Relaxed crystal structures

Ni2BeSi3 (P-4m2), relaxed in r2SCAN:
{"group": "P-4m2", "cell": {"a": 3.747, "c": 5.269}, "sites": [["Be", "1a", 0, 0, 0], ["Si", "1b", 0.5, 0.5, 0], ["Si", "1c", 0.5, 0.5, 0.5], ["Si", "1d", 0, 0, 0.5], ["Ni", "2g", 0, 0.5, 0.2516]]}

NiBe3 (I4/mmm), relaxed in PBEsol:
{"group": "I4/mmm", "cell": {"a": 3.126, "c": 6.783}, "sites": [["Ni", "2a", 0, 0, 0], ["Be", "2b", 0, 0, 0.5], ["Be", "4d", 0, 0.5, 0.25]]}

NiBe2 (Fd-3m), relaxed in PBEsol:
{"group": "Fd-3m", "origin": 2, "cell": {"a": 5.826}, "sites": [["Ni", "8a", 0.125, 0.125, 0.125], ["Be", "16d", 0.5, 0.5, 0.5]]}

Ni2Be3B (R-3m), relaxed in r2SCAN:
{"group": "R-3m", "cell": {"a": 4.078, "c": 9.701}, "sites": [["B", "3a", 0, 0, 0], ["Be", "9d", 0.5, 0, 0.5], ["Ni", "6c", 0, 0, 0.3725]]}

Ni2Al3Si (R3m), relaxed in r2SCAN:
{"group": "R3m", "cell": {"a": 3.926, "c": 19.298}, "sites": [["Ni", "3a", 0, 0, 0.001], ["Ni", "3a", 0, 0, 0.4955], ["Si", "3a", 0, 0, 0.1237], ["Al", "3a", 0, 0, 0.374], ["Al", "3a", 0, 0, 0.6218], ["Al", "3a", 0, 0, 0.8716]]}

NiBe2 (R3m), relaxed in r2SCAN:
{"group": "R3m", "cell": {"a": 4.202, "c": 10.318}, "sites": [["Ni", "3a", 0, 0, 0], ["Be", "9b", 0.5008, 0.4992, 0.5017], ["Ni", "3a", 0, 0, 0.3836], ["Be", "3a", 0, 0, 0.6292]]}

NiAlSi (P42/mmc), relaxed in r2SCAN:
{"group": "P4_2/mmc", "cell": {"a": 3.85, "c": 5.559}, "sites": [["Ni", "2c", 0, 0.5, 0], ["Al", "2e", 0, 0, 0.25], ["Si", "2f", 0.5, 0.5, 0.25]]}

NiBe3 (P3m1), relaxed in r2SCAN:
{"group": "P3m1", "cell": {"a": 4.135, "c": 6.623}, "sites": [["Ni", "1b", "1/3", "2/3", 0.063], ["Ni", "1b", "1/3", "2/3", 0.4499], ["Ni", "1c", "2/3", "1/3", 0.5806], ["Be", "1c", "2/3", "1/3", 0.9542], ["Be", "1a", 0, 0, 0.0125], ["Be", "1a", 0, 0, 0.5133], ["Be", "3d", 0.8303, 0.1697, 0.2642], ["Be", "3d", 0.1711, 0.8289, 0.7586]]}

NiBe3 (P21/m), relaxed in r2SCAN:
{"group": "P2_1/m", "cell": {"a": 4.467, "b": 3.652, "c": 4.089, "beta": 93.66}, "sites": [["Ni", "2e", 0.2761, 0.25, 0.351], ["Be", "2e", 0.7746, 0.25, 0.3445], ["Be", "2e", 0.0112, 0.25, 0.8458], ["Be", "2e", 0.5039, 0.25, 0.8506]]}
